Relaxed structures from a DFT study of interstitial Ni at the threading mixed (a+c) dislocation in GaN (P63mc)

They can include metastable forms and reference structures, such as a clean host or a free molecule. Learned potentials proposed many of the starting structures, and made any amorphous part.

The defect in the dipole's cell (Ga336N336Ni, charge +2, net moment 2 μB), relaxed in r2SCAN:
673
Lattice="19.2073 -19.3712 2.4399 18.9034 19.3712 -3.2153 0 0 10.3674" pbc="T T T"
N 13.747 12.055 -2.033
N 21.73 9.213 -1.764
N 16.995 11.981 -1.806
N 23.362 11.994 -1.779
N 20.204 11.978 -1.725
N 15.551 14.822 -1.701
N 18.786 14.76 -1.605
N 21.963 14.761 -1.609
Ga 28.039 7.464 -1.513
Ga 13.701 10.134 -1.488
Ga 15.308 7.274 -1.352
Ga 26.46 10.171 -1.371
N 20.663 17.538 -1.398
N 17.487 17.567 -1.389
Ga 24.918 7.429 -1.204
Ga 16.925 10.099 -1.229
Ga 23.318 10.159 -1.169
Ga 15.395 12.922 -1.224
Ga 24.96 12.921 -1.175
Ga 26.616 4.723 -1.138
Ga 18.561 7.341 -1.123
Ga 21.766 7.388 -1.08
Ga 20.141 10.126 -1.123
Ga 18.622 12.889 -1.077
Ga 21.81 12.906 -1.063
Ga 20.331 4.612 -0.916
Ga 23.502 4.657 -0.949
Ga 17.233 15.697 -0.932
Ga 20.417 15.675 -0.898
Ga 28.585 2.085 -0.795
Ga 22.279 1.874 -0.654
Ga 25.431 1.933 -0.721
Ga 19.126 18.455 -0.674
Ga 35.369 0.972 -0.595
Ga 32.236 1.215 -0.568
Ga 19.125 1.826 -0.636
Ga 27.3 -0.78 -0.416
N 32.561 4.757 -0.384
N 7.091 4.654 -0.267
Ga 12.85 0.545 -0.126
Ga 34.173 3.768 -0.104
N 10.365 4.588 -0.094
Ga 9.891 0.85 0.04
N 8.872 7.414 -0.045
Ga 29.417 -3.548 0.148
Ga 3.592 0.928 0.071
Ga 6.749 0.922 0.053
N 10.54 10.236 0.142
N 31.388 -4.405 0.293
Ga 16.775 -3.798 0.3
Ga 5.457 3.705 0.276
Ga 8.664 3.673 0.345
N 29.557 4.804 0.265
N 12.128 7.332 0.252
N 13.734 4.408 0.425
N 27.984 7.476 0.424
Ga 7.216 6.479 0.465
N 13.751 10.153 0.482
Ga 11.935 3.577 0.573
N 15.342 7.272 0.619
N 26.415 10.189 0.572
N 12.202 -4.77 0.719
Ga 31.185 4.08 0.722
Ga 10.433 6.419 0.663
N 24.897 7.422 0.741
N 16.942 10.109 0.735
N 15.424 12.948 0.743
Ga 15.393 -6.587 0.82
N 26.595 4.696 0.803
N 18.576 7.325 0.838
N 20.135 10.132 0.832
N 23.293 10.169 0.78
N 24.913 12.953 0.773
N 10.649 -7.436 0.878
Ga 31.301 -6.314 0.858
N 17.126 4.502 0.931
Ga 29.609 6.622 0.876
N 21.765 7.377 0.873
Ga 12.09 9.2 0.914
N 18.612 12.912 0.881
N 21.778 12.931 0.889
N 20.356 4.582 1.043
N 23.512 4.633 1
Ga 13.682 6.284 1.047
N 17.221 15.728 1.022
N 33.505 -1.683 1.06
N 28.644 2.017 1.144
Ga 28.026 9.284 1.055
N 20.378 15.71 1.054
N 7.564 -7.384 1.237
Ga 13.843 -4.057 1.176
N 25.459 1.904 1.232
Ga 15.313 9.144 1.235
Ga 13.777 11.983 1.169
Ga 12.28 -6.579 1.327
N 9.236 -4.662 1.268
Ga 33.186 -3.558 1.349
N 16 1.646 1.345
N 19.151 1.784 1.322
N 22.308 1.843 1.301
Ga 26.506 6.543 1.306
Ga 24.893 9.254 1.343
N 19.082 18.496 1.277
N 30.283 -0.527 1.376
N 35.367 1.018 1.363
N 32.246 1.306 1.355
Ga 28.188 3.847 1.398
Ga 16.967 6.388 1.421
Ga 18.541 9.184 1.433
Ga 16.996 11.953 1.413
Ga 10.7 -9.234 1.494
N 6.184 -4.604 1.507
N 27.268 -0.778 1.514
Ga 23.374 6.488 1.516
Ga 21.738 9.223 1.468
Ga 20.201 11.967 1.502
Ga 23.368 11.992 1.455
Ga 15.604 14.771 1.496
N 11.205 -1.979 1.561
N 21.041 -0.957 1.631
N 24.182 -0.906 1.58
Ga 15.587 3.516 1.581
Ga 20.199 6.447 1.555
Ga 18.788 14.736 1.615
Ga 21.953 14.747 1.621
N 8.073 -1.842 1.691
N 14.752 -1.36 1.694
N 17.878 -1.052 1.705
Ga 18.801 3.653 1.739
Ga 25.118 3.759 1.662
Ga 9.176 -6.498 1.779
Ga 10.839 -3.817 1.848
N 4.921 -1.826 1.778
Ga 35.176 -0.862 1.793
N 12.829 0.578 1.803
Ga 21.985 3.706 1.756
N 34.143 3.845 1.828
Ga 17.488 17.538 1.835
Ga 20.648 17.518 1.829
N 22.962 -3.703 1.894
N 26.108 -3.651 1.877
Ga 32.101 -0.618 1.884
Ga 27.105 1.09 1.943
N 19.835 -3.747 1.991
N 29.233 -3.448 2.018
N 3.612 0.95 2.025
N 6.772 0.95 2.007
N 9.905 0.894 1.991
Ga 23.932 0.968 2.009
Ga 30.352 1.456 2.009
N 23.078 -14.721 2.133
N 24.799 -6.462 2.136
Ga 7.787 -3.7 2.142
Ga 17.651 0.834 2.092
Ga 20.779 0.917 2.055
N 19.904 -14.725 2.2
N 23.264 -9.23 2.248
N 21.606 -6.492 2.162
N 16.751 -3.881 2.235
Ga 28.911 -1.591 2.178
Ga 14.649 0.582 2.245
Ga 33.857 1.995 2.157
N 5.482 3.73 2.233
N 21.63 -11.984 2.269
N 24.832 -11.965 2.256
N 20.086 -9.255 2.346
N 26.486 -9.195 2.319
N 28.05 -6.409 2.284
Ga 4.666 -3.685 2.274
Ga 22.659 -1.833 2.337
Ga 25.801 -1.77 2.293
N 8.696 3.711 2.308
N 16.777 -14.674 2.388
N 18.47 -11.98 2.427
N 18.462 -6.543 2.352
Ga 19.518 -1.882 2.414
Ga 12.876 -1.394 2.402
Ga 9.717 -0.994 2.39
N 7.242 6.502 2.425
Ga 16.372 -2.036 2.519
Ga 3.381 -0.915 2.513
Ga 6.543 -0.921 2.465
N 11.97 3.61 2.532
N 31.068 3.747 2.538
Ga 19.637 -18.447 2.552
N 16.933 -9.265 2.607
Ga 24.571 -4.586 2.595
Ga 27.762 -4.499 2.603
N 10.47 6.443 2.629
Ga 21.488 -15.68 2.737
N 15.333 -11.949 2.744
Ga 21.437 -4.627 2.654
Ga 11.569 1.708 2.722
Ga 8.397 1.828 2.738
Ga 5.231 1.86 2.727
Ga 23.216 -7.378 2.818
N 15.335 -6.563 2.758
N 31.407 -6.299 2.846
Ga 18.36 -4.689 2.836
Ga 2.066 1.851 2.753
N 29.549 6.549 2.81
Ga 18.347 -15.677 2.85
Ga 20.064 -12.921 2.943
Ga 23.226 -12.905 2.857
Ga 21.69 -10.158 2.929
Ga 24.869 -10.125 2.908
Ga 20.072 -7.418 2.931
Ga 26.425 -7.326 2.878
Ga 32.682 4.686 2.858
N 12.127 9.208 2.887
N 13.789 -9.243 3.001
N 13.723 -3.773 2.994
Ga 7.11 4.624 2.955
N 13.739 6.301 3.025
N 27.978 9.249 2.994
Ga 18.547 -10.17 3.108
Ga 28.087 -10.1 3.052
Ga 10.367 4.538 3.118
N 13.793 12.013 3.139
Ga 16.939 -12.894 3.175
N 12.208 -11.898 3.19
Ga 16.96 -7.446 3.22
Ga 29.681 -7.251 3.19
N 26.456 6.492 3.248
Ga 8.856 7.389 3.171
N 15.341 9.149 3.205
N 12.218 -6.525 3.266
Ga 15.307 -4.724 3.316
N 33.246 -3.55 3.314
N 28.104 3.743 3.338
N 24.867 9.233 3.288
Ga 10.494 10.203 3.347
Ga 15.412 -10.148 3.437
N 10.644 -9.206 3.434
N 16.991 6.373 3.385
N 18.554 9.182 3.393
N 21.732 9.212 3.42
N 17.016 11.967 3.377
N 23.366 11.992 3.404
N 15.534 3.524 3.523
Ga 29.69 4.763 3.485
N 20.191 6.424 3.51
N 23.344 6.456 3.465
Ga 12.084 7.295 3.461
N 20.214 11.973 3.457
N 15.662 14.799 3.463
Ga 13.831 -12.807 3.584
N 25.061 3.71 3.607
N 18.825 14.751 3.573
N 21.976 14.758 3.573
Ga 13.84 -7.445 3.66
N 9.115 -6.458 3.722
Ga 31.724 -4.604 3.709
N 35.149 -0.825 3.742
N 18.764 3.622 3.697
N 21.942 3.664 3.709
Ga 13.757 4.413 3.656
Ga 28.043 7.462 3.666
Ga 13.718 10.111 3.695
N 10.741 -3.732 3.782
N 32.111 -0.624 3.813
Ga 15.312 7.267 3.832
Ga 26.461 10.17 3.811
N 20.676 17.537 3.785
N 17.519 17.564 3.794
Ga 12.271 -10.104 3.861
N 27.049 1.063 3.906
Ga 12.353 -4.723 3.965
N 17.606 0.793 4.041
N 20.731 0.868 4.009
N 23.881 0.921 3.967
N 30.286 1.286 3.96
Ga 26.619 4.726 4.042
Ga 24.919 7.43 3.979
Ga 16.933 10.09 3.955
Ga 23.32 10.159 4.014
Ga 15.426 12.91 3.957
Ga 24.963 12.921 4.008
Ga 10.717 -7.412 4.123
N 7.718 -3.65 4.086
N 28.796 -1.568 4.12
N 33.827 2.063 4.113
Ga 17.082 4.548 4.145
Ga 18.563 7.338 4.061
Ga 21.766 7.389 4.104
Ga 20.144 10.123 4.06
Ga 18.636 12.885 4.105
Ga 21.815 12.905 4.12
N 4.611 -3.643 4.223
N 14.611 0.554 4.177
Ga 23.498 4.664 4.235
N 22.606 -1.884 4.292
N 25.751 -1.816 4.259
Ga 33.525 -1.728 4.293
N 12.821 -1.319 4.336
N 9.657 -0.939 4.349
Ga 20.329 4.613 4.268
Ga 17.293 15.69 4.252
Ga 20.437 15.674 4.285
N 19.467 -1.938 4.368
N 6.483 -0.872 4.419
Ga 28.611 2.091 4.38
N 19.648 -18.42 4.507
Ga 7.592 -7.381 4.479
Ga 9.268 -4.686 4.512
N 16.369 -2.115 4.469
N 3.327 -0.873 4.465
Ga 19.121 1.828 4.548
Ga 22.271 1.88 4.53
Ga 25.413 1.965 4.461
Ga 19.143 18.456 4.51
N 21.374 -4.675 4.604
N 24.505 -4.638 4.554
N 27.643 -4.594 4.557
Ga 30.338 -0.612 4.608
Ga 35.357 0.968 4.583
Ga 32.181 1.23 4.572
Ga 15.976 1.718 4.569
N 21.503 -15.658 4.69
Ga 6.181 -4.618 4.743
N 11.505 1.797 4.68
N 2.013 1.891 4.706
N 5.184 1.901 4.681
N 8.356 1.879 4.693
N 18.347 -15.649 4.799
N 23.236 -12.888 4.811
N 23.193 -7.399 4.773
N 26.434 -7.343 4.844
N 18.277 -4.749 4.779
Ga 11.153 -2.067 4.796
Ga 24.136 -0.862 4.809
Ga 27.204 -0.673 4.755
N 32.609 4.813 4.789
N 20.055 -12.907 4.891
N 21.675 -10.158 4.879
N 24.878 -10.12 4.866
N 20.025 -7.441 4.877
Ga 8.044 -1.875 4.918
Ga 14.723 -1.281 4.933
Ga 17.854 -0.99 4.929
Ga 21.007 -0.916 4.86
N 7.091 4.653 4.916
N 28.12 -10.092 5.02
Ga 28.782 -3.221 5.034
Ga 4.898 -1.847 5.007
N 16.908 -12.875 5.116
N 18.51 -10.173 5.052
Ga 22.91 -3.67 5.128
Ga 25.997 -3.62 5.123
Ga 12.849 0.544 5.058
Ga 34.178 3.771 5.072
N 10.365 4.586 5.089
N 8.871 7.411 5.138
N 16.889 -7.479 5.162
N 29.746 -7.237 5.171
Ga 19.811 -3.708 5.226
Ga 9.891 0.85 5.224
Ga 6.749 0.921 5.237
Ga 18.113 -17.509 5.267
N 15.185 -4.817 5.252
Ga 3.591 0.927 5.254
N 10.538 10.228 5.32
Ga 19.961 -14.758 5.435
Ga 23.116 -14.748 5.363
N 15.356 -10.167 5.377
Ga 21.596 -6.467 5.394
Ga 24.764 -6.441 5.36
N 29.535 4.835 5.429
N 12.128 7.328 5.435
N 13.764 -12.85 5.521
Ga 21.66 -11.994 5.502
Ga 24.84 -11.976 5.482
Ga 23.264 -9.223 5.479
Ga 26.465 -9.193 5.539
Ga 27.996 -6.371 5.512
Ga 16.768 -3.797 5.484
Ga 5.457 3.704 5.46
Ga 8.664 3.672 5.529
Ga 16.864 -14.716 5.632
Ga 20.111 -9.246 5.583
N 13.763 -7.483 5.599
Ga 18.479 -6.513 5.593
N 31.731 -4.506 5.622
N 13.734 4.406 5.609
Ga 7.216 6.477 5.649
N 27.976 7.487 5.607
Ga 18.526 -11.993 5.667
N 13.757 10.139 5.667
N 12.207 -10.138 5.8
Ga 16.982 -9.27 5.848
Ga 11.935 3.577 5.757
Ga 31.201 4.22 5.836
Ga 10.433 6.417 5.847
N 15.345 7.267 5.804
N 26.412 10.193 5.755
N 12.201 -4.77 5.902
N 24.897 7.422 5.924
N 16.944 10.104 5.919
N 15.426 12.943 5.927
Ga 15.405 -11.974 5.982
Ga 15.393 -6.587 6.003
N 26.594 4.697 5.984
N 18.578 7.323 6.023
N 20.136 10.13 6.016
N 23.293 10.169 5.963
N 24.912 12.954 5.957
N 10.649 -7.435 6.061
Ga 31.372 -6.4 6.071
N 17.128 4.5 6.115
Ga 29.6 6.645 6.056
N 21.766 7.376 6.057
Ga 12.091 9.194 6.098
N 18.614 12.911 6.064
N 21.779 12.931 6.072
Ga 13.848 -9.268 6.245
N 20.359 4.581 6.227
N 23.515 4.632 6.185
Ga 13.682 6.282 6.23
Ga 28.023 9.292 6.239
N 17.243 15.725 6.211
N 20.385 15.71 6.239
N 33.578 -1.67 6.252
N 28.719 2.014 6.344
Ga 12.28 -11.926 6.433
N 7.566 -7.384 6.42
Ga 13.841 -4.057 6.361
N 30.511 -1.263 6.427
N 25.483 1.904 6.42
Ga 15.315 9.137 6.422
Ga 13.785 11.96 6.369
Ga 12.28 -6.579 6.51
N 9.238 -4.662 6.451
Ni 30.78 -3.219 6.512
N 35.37 1.018 6.542
N 32.177 1.261 6.533
N 16.001 1.645 6.529
N 19.155 1.783 6.506
N 22.317 1.842 6.486
Ga 26.505 6.545 6.489
Ga 24.892 9.254 6.527
N 19.085 18.497 6.463
Ga 33.405 -3.558 6.579
Ga 28.19 3.856 6.567
Ga 16.968 6.386 6.606
Ga 18.542 9.183 6.618
Ga 17 11.948 6.597
Ga 23.369 11.992 6.639
Ga 10.699 -9.233 6.676
N 6.189 -4.604 6.69
N 11.206 -1.979 6.745
N 27.302 -0.76 6.707
Ga 20.2 6.446 6.739
Ga 23.375 6.487 6.7
Ga 21.738 9.223 6.652
Ga 20.202 11.966 6.686
Ga 15.647 14.759 6.713
N 21.046 -0.957 6.815
N 24.193 -0.904 6.762
Ga 15.589 3.515 6.766
Ga 18.801 14.733 6.805
Ga 21.958 14.746 6.807
N 28.99 -3.444 6.921
N 8.076 -1.842 6.875
N 14.753 -1.36 6.878
N 17.88 -1.052 6.889
Ga 18.803 3.652 6.923
Ga 21.988 3.705 6.94
Ga 25.122 3.758 6.851
Ga 9.177 -6.498 6.963
Ga 10.839 -3.816 7.032
N 4.926 -1.826 6.961
Ga 35.218 -0.859 6.98
N 12.83 0.578 6.987
N 34.128 3.823 7.007
Ga 17.493 17.538 7.024
Ga 20.65 17.518 7.015
N 22.96 -3.701 7.081
N 26.103 -3.655 7.081
Ga 32.135 -0.614 7.098
Ga 27.146 1.113 7.146
N 18.056 -17.464 7.22
N 19.835 -3.746 7.175
N 9.906 0.894 7.175
Ga 20.785 0.917 7.24
N 3.614 0.951 7.209
N 6.773 0.95 7.191
Ga 23.947 0.971 7.195
N 23.078 -14.722 7.317
N 21.605 -6.49 7.345
N 24.795 -6.46 7.318
Ga 7.79 -3.7 7.325
Ga 17.654 0.834 7.276
Ga 30.492 1.916 7.32
Ga 33.853 1.968 7.325
N 19.906 -14.726 7.384
N 24.831 -11.967 7.44
N 23.264 -9.23 7.433
N 16.751 -3.88 7.419
Ga 14.65 0.582 7.428
N 5.481 3.73 7.417
N 21.631 -11.984 7.453
N 20.088 -9.254 7.53
N 26.485 -9.2 7.501
N 18.463 -6.54 7.536
N 28.045 -6.409 7.477
Ga 4.674 -3.685 7.458
Ga 22.666 -1.83 7.526
Ga 25.81 -1.763 7.484
Ga 28.888 -1.581 7.453
N 8.696 3.712 7.492
N 16.785 -14.671 7.575
N 18.475 -11.977 7.611
Ga 19.522 -1.881 7.599
Ga 12.877 -1.394 7.586
Ga 9.719 -0.993 7.574
Ga 6.546 -0.92 7.649
N 7.241 6.501 7.609
Ga 19.633 -18.448 7.735
Ga 16.373 -2.035 7.704
Ga 3.388 -0.915 7.697
N 11.97 3.61 7.716
N 31.05 3.79 7.651
N 16.939 -9.257 7.789
Ga 21.437 -4.626 7.841
Ga 24.567 -4.586 7.798
N 10.47 6.443 7.813
Ga 21.488 -15.681 7.921
N 15.35 -11.929 7.924
N 15.336 -6.56 7.941
Ga 27.751 -4.531 7.876
Ga 11.569 1.709 7.906
Ga 8.398 1.828 7.921
Ga 2.068 1.853 7.937
Ga 5.232 1.861 7.911
Ga 18.349 -15.679 8.034
Ga 23.226 -12.906 8.041
Ga 23.214 -7.377 8.003
N 31.421 -6.354 8.032
Ga 18.361 -4.687 8.02
N 29.548 6.548 7.994
Ga 20.066 -12.922 8.127
Ga 21.69 -10.158 8.113
Ga 24.867 -10.128 8.092
Ga 20.073 -7.416 8.114
Ga 26.415 -7.337 8.059
Ga 7.11 4.624 8.138
Ga 32.697 4.671 8.057
N 12.125 9.207 8.07
Ga 28.085 -10.105 8.237
N 13.792 -9.239 8.184
N 13.723 -3.772 8.178
N 13.739 6.302 8.208
N 27.977 9.249 8.179
Ga 18.549 -10.169 8.292
Ga 10.367 4.539 8.302
Ga 16.944 -12.892 8.358
N 12.213 -11.89 8.376
Ga 16.962 -7.441 8.404
Ga 29.683 -7.272 8.383
N 12.218 -6.523 8.449
N 26.456 6.489 8.432
Ga 8.855 7.388 8.355
N 15.329 9.163 8.391
Ga 15.307 -4.722 8.499
N 33.328 -3.552 8.523
N 28.104 3.741 8.512
N 24.866 9.233 8.472
Ga 10.494 10.198 8.535
Ga 15.42 -10.134 8.621
N 10.643 -9.202 8.617
N 16.989 6.377 8.57
N 23.345 6.452 8.649
Ga 12.085 7.296 8.645
N 18.548 9.188 8.577
N 15.535 3.525 8.707
Ga 29.67 4.784 8.704
N 20.19 6.425 8.694
Ga 13.855 -12.767 8.77
Ga 13.841 -7.441 8.844
N 25.068 3.694 8.795
Ga 13.758 4.414 8.84
N 9.114 -6.457 8.905
Ga 31.835 -4.665 8.863
N 35.155 -0.822 8.932
N 18.765 3.622 8.881
N 21.944 3.66 8.893
Ga 12.272 -10.094 9.044
N 10.741 -3.731 8.966
N 32.104 -0.609 9.023
Ga 12.352 -4.722 9.149
N 23.89 0.909 9.149
N 27.075 1.003 9.094
N 30.309 1.357 9.139
N 17.609 0.792 9.225
N 20.737 0.866 9.193
Ga 10.717 -7.409 9.307
N 7.719 -3.649 9.27
N 33.846 2.063 9.274
Ga 17.082 4.55 9.329
N 4.613 -3.643 9.407
N 25.792 -1.83 9.434
N 28.946 -1.739 9.378
N 14.612 0.553 9.36
N 22.63 -1.885 9.478
Ga 33.529 -1.725 9.477
N 12.822 -1.319 9.521
N 9.657 -0.939 9.533
N 19.477 -1.938 9.552
N 3.329 -0.873 9.65
N 6.484 -0.872 9.603
N 19.649 -18.419 9.69
Ga 7.591 -7.378 9.663
Ga 9.268 -4.685 9.697
N 16.374 -2.115 9.653
N 21.403 -4.669 9.79
N 24.586 -4.622 9.751
N 27.872 -4.548 9.832
Ga 30.313 -0.53 9.821
Ga 15.978 1.717 9.753
N 21.502 -15.657 9.874
Ga 6.182 -4.617 9.928
N 11.506 1.798 9.864
N 2.016 1.892 9.889
N 5.185 1.902 9.865
N 8.357 1.88 9.877
N 18.344 -15.649 9.983
N 23.235 -12.887 9.995
N 24.879 -10.118 10.05
N 23.201 -7.391 9.957
N 26.436 -7.341 10.022
N 18.287 -4.748 9.964
Ga 11.153 -2.066 9.98
Ga 21.022 -0.92 10.043
Ga 24.172 -0.874 9.995
N 20.053 -12.907 10.076
N 21.676 -10.155 10.064
N 20.029 -7.439 10.061
Ga 8.045 -1.875 10.102
Ga 14.725 -1.281 10.117
Ga 17.86 -0.992 10.113
N 18.509 -10.175 10.237
N 28.118 -10.096 10.204
Ga 4.899 -1.846 10.191
N 16.901 -12.883 10.3
N 16.89 -7.481 10.346
Ga 22.956 -3.672 10.31
Ga 26.141 -3.616 10.298
N 29.736 -7.269 10.351
N 15.189 -4.817 10.435
Ga 19.827 -3.709 10.409
Ga 18.116 -17.507 10.451
Ga 23.115 -14.747 10.547
Ga 24.776 -6.432 10.545
Ga 19.96 -14.757 10.619
N 15.352 -10.174 10.562
Ga 21.602 -6.465 10.578
N 13.757 -12.87 10.71
Ga 21.659 -11.993 10.686
Ga 24.839 -11.975 10.667
Ga 23.266 -9.218 10.662
Ga 26.467 -9.192 10.725
Ga 28.008 -6.39 10.69
Ga 16.856 -14.726 10.813
Ga 20.11 -9.246 10.767
N 13.763 -7.484 10.783
Ga 18.481 -6.514 10.777
Ga 18.522 -11.997 10.85
N 12.207 -10.14 10.982
Ga 16.98 -9.273 11.033
Ga 15.401 -11.981 11.172
Ga 13.847 -9.268 11.43
Ga 12.278 -11.926 11.62
N 18.063 -17.462 12.403
